Relaxed structures: Pmmn CuTe(001) on Pa-3 PdAs2(110)

8 cells of CuTe(001) on 2 of PdAs2(110), with [3-10] along [1-11]; the film is strained by +3.4% and −2.9% in the plane and −0.2% along its normal. The learned potential PET-MAD placed the film on the substrate, for up to three pairs of terminations. DFT then relaxed up to 6 Å on each side of the interface, with the rest of the substrate held and the rest of the film rigid, and the same atoms of each slab alone.

The interface (48 As, 32 Cu, 24 Pd and 32 Te atoms), relaxed in r2SCAN+rVV10:
136
Lattice="6.01 8.4995 0 -6.01 8.4995 0 0 0 38.4" pbc="T T F"
As -0.752 7.328 6.71
As -0.751 15.827 6.71
As 0.725 3.03 7.454
As 0.725 11.529 7.454
Pd -2.894 6.635 7.724
Pd 3.116 6.635 7.724
As -0.819 9.622 7.723
As 5.191 9.622 7.723
Pd -3.085 10.618 7.746
Pd 2.926 10.618 7.746
As -2.293 4.354 8.521
As 0.74 6.436 8.456
As -2.293 12.854 8.521
As 0.74 14.935 8.456
Pd -0.003 4.247 9.595
Pd -0.003 12.746 9.595
As -3.756 9.473 9.743
As 2.255 9.473 9.743
As -2.289 7.569 9.848
As 3.722 7.569 9.848
Pd -6.006 8.503 9.835
Pd 0.004 8.503 9.835
As 2.345 4.263 10.569
As 2.345 12.762 10.569
As -0.692 2.176 10.853
As -0.692 10.676 10.853
As -0.698 5.335 11.804
Pd -3.002 10.65 11.83
Pd 3.009 10.65 11.83
As -0.698 13.835 11.804
Pd -3.01 6.343 11.862
Pd 3 6.343 11.862
As 0.696 7.303 11.875
As 0.696 15.803 11.875
As 0.699 2.125 12.84
As 0.699 10.624 12.84
As -2.306 8.499 12.988
As 3.704 8.499 12.988
As -2.322 3.283 13.92
As -2.322 11.796 13.933
Pd -0.018 4.26 13.953
As 2.291 5.249 14.006
Pd -0.004 8.47 13.995
Pd -0.019 12.756 13.96
As 2.285 13.735 13.973
Pd -0.004 16.971 13.988
As -3.72 8.475 14.94
As 2.284 8.42 14.954
As -0.672 6.365 15.18
As -0.682 14.857 15.211
As 0.659 3.095 16.027
Pd -3.02 10.64 15.998
Pd 2.983 10.575 15.963
As 0.691 11.565 16.037
As -0.745 1.134 16.096
Pd -3.015 6.387 16.107
As -0.752 9.637 16.119
Pd 2.982 6.355 16.216
As -2.285 4.195 17.193
As 0.687 6.287 17.246
As 0.751 14.812 17.213
As -2.187 12.705 17.337
As -3.781 9.434 17.984
Pd 5.981 8.513 18.143
As 2.135 9.503 18.057
Pd -0.025 4.064 18.189
Pd -0.113 8.464 18.156
Pd 0.173 12.585 18.196
As -2.34 7.443 18.279
As 3.74 7.63 18.261
As 2.183 3.246 18.898
As 2.377 11.81 19.042
Te -1.168 4.639 20.762
Te 3.141 6.221 20.82
Te -0.507 7.509 20.923
Te 0.939 14.053 20.893
Te 4.165 9.814 20.955
Te 0.055 10.664 20.954
Te -4.407 8.536 21.052
Te -3.719 11.471 21.548
Cu 2.088 10.185 22.471
Cu -3.087 5.185 22.569
Cu 1.341 6.857 22.617
Cu -2.451 7.855 22.618
Cu -0.916 14.476 22.604
Cu 0.5 4.384 22.684
Cu 3.556 7.981 22.733
Cu -0.215 0.664 22.794
Cu -1.618 11.055 22.843
Cu -1.588 2.973 22.914
Cu 0.622 12.402 22.894
Cu -0.177 8.895 23.118
Cu 2.917 4.965 23.261
Cu -4.74 7.129 23.3
Cu -0.855 6.285 23.572
Cu -3.95 9.61 23.65
Te 1.883 8.633 24.606
Te 2.502 11.867 24.556
Te 0.175 2.441 24.75
Te 5.222 7.578 24.748
Te -1.162 12.767 24.745
Te -2.945 6.407 24.949
Te 1.069 5.404 24.991
Te -1.82 9.572 24.953
Te -1.264 4.356 28.074
Te 3.244 6.48 28.074
Te -0.513 7.543 28.074
Te -4.269 8.605 28.074
Te 3.995 9.668 28.074
Te 0.239 10.73 28.074
Te -3.518 11.793 28.074
Te 0.99 13.918 28.074
Cu -0.133 0.644 29.766
Cu 0.618 3.831 29.766
Cu -3.138 4.894 29.766
Cu 1.369 7.019 29.766
Cu -2.387 8.081 29.766
Cu 2.12 10.206 29.766
Cu -1.636 11.268 29.766
Cu -0.884 14.456 29.766
Cu -1.637 2.765 30.2
Cu 2.87 4.89 30.2
Cu -0.886 5.952 30.2
Cu -4.642 7.015 30.2
Cu 3.622 8.077 30.2
Cu -0.135 9.14 30.2
Cu -3.891 10.202 30.2
Cu 0.617 12.327 30.2
Te 0.237 2.228 31.901
Te 0.988 5.415 31.901
Te -2.768 6.477 31.901
Te 1.739 8.602 31.901
Te -2.017 9.665 31.901
Te 2.49 11.789 31.901
Te -1.266 12.852 31.901
Te -0.515 16.039 31.901

The strained slab of Pmmn CuTe(001) alone (32 Cu and 32 Te atoms), relaxed in r2SCAN+rVV10:
64
Lattice="6.01 8.4995 0 -6.01 8.4995 0 0 0 24" pbc="T T F"
Te -1.273 4.36 6.579
Te 3.234 6.485 6.579
Te -0.522 7.547 6.579
Te -4.278 8.61 6.579
Te 3.986 9.672 6.579
Te 0.229 10.735 6.579
Te -3.527 11.797 6.579
Te 0.981 13.922 6.579
Cu -0.146 0.643 8.267
Cu 0.605 3.83 8.267
Cu -3.151 4.893 8.267
Cu 1.357 7.018 8.267
Cu -2.4 8.08 8.267
Cu 2.108 10.205 8.267
Cu -1.648 11.268 8.267
Cu -0.897 14.455 8.267
Cu -1.649 2.768 8.71
Cu 2.859 4.893 8.71
Cu -0.897 5.955 8.71
Cu -4.654 7.018 8.71
Cu 3.61 8.08 8.71
Cu -0.146 9.143 8.71
Cu -3.902 10.205 8.71
Cu 0.605 12.33 8.71
Te 0.23 2.236 10.39
Te 0.981 5.423 10.39
Te -2.776 6.485 10.39
Te 1.732 8.61 10.39
Te -2.024 9.673 10.39
Te 2.483 11.797 10.39
Te -1.273 12.86 10.39
Te -0.522 16.047 10.39
Te -1.272 4.361 13.561
Te 3.235 6.486 13.561
Te -0.521 7.548 13.561
Te -4.277 8.611 13.561
Te 3.987 9.673 13.561
Te 0.23 10.736 13.561
Te -3.526 11.798 13.561
Te 0.982 13.923 13.561
Cu -0.141 0.649 15.253
Cu 0.61 3.837 15.253
Cu -3.146 4.899 15.253
Cu 1.361 7.024 15.253
Cu -2.395 8.086 15.253
Cu 2.112 10.211 15.253
Cu -1.644 11.274 15.253
Cu -0.893 14.461 15.253
Cu -1.645 2.771 15.687
Cu 2.862 4.896 15.687
Cu -0.894 5.958 15.687
Cu -4.65 7.021 15.687
Cu 3.614 8.083 15.687
Cu -0.143 9.145 15.687
Cu -3.899 10.208 15.687
Cu 0.609 12.333 15.687
Te 0.228 2.233 17.388
Te 0.98 5.42 17.388
Te -2.777 6.483 17.388
Te 1.731 8.608 17.388
Te -2.025 9.67 17.388
Te 2.482 11.795 17.388
Te -1.274 12.857 17.388
Te -0.523 16.045 17.388
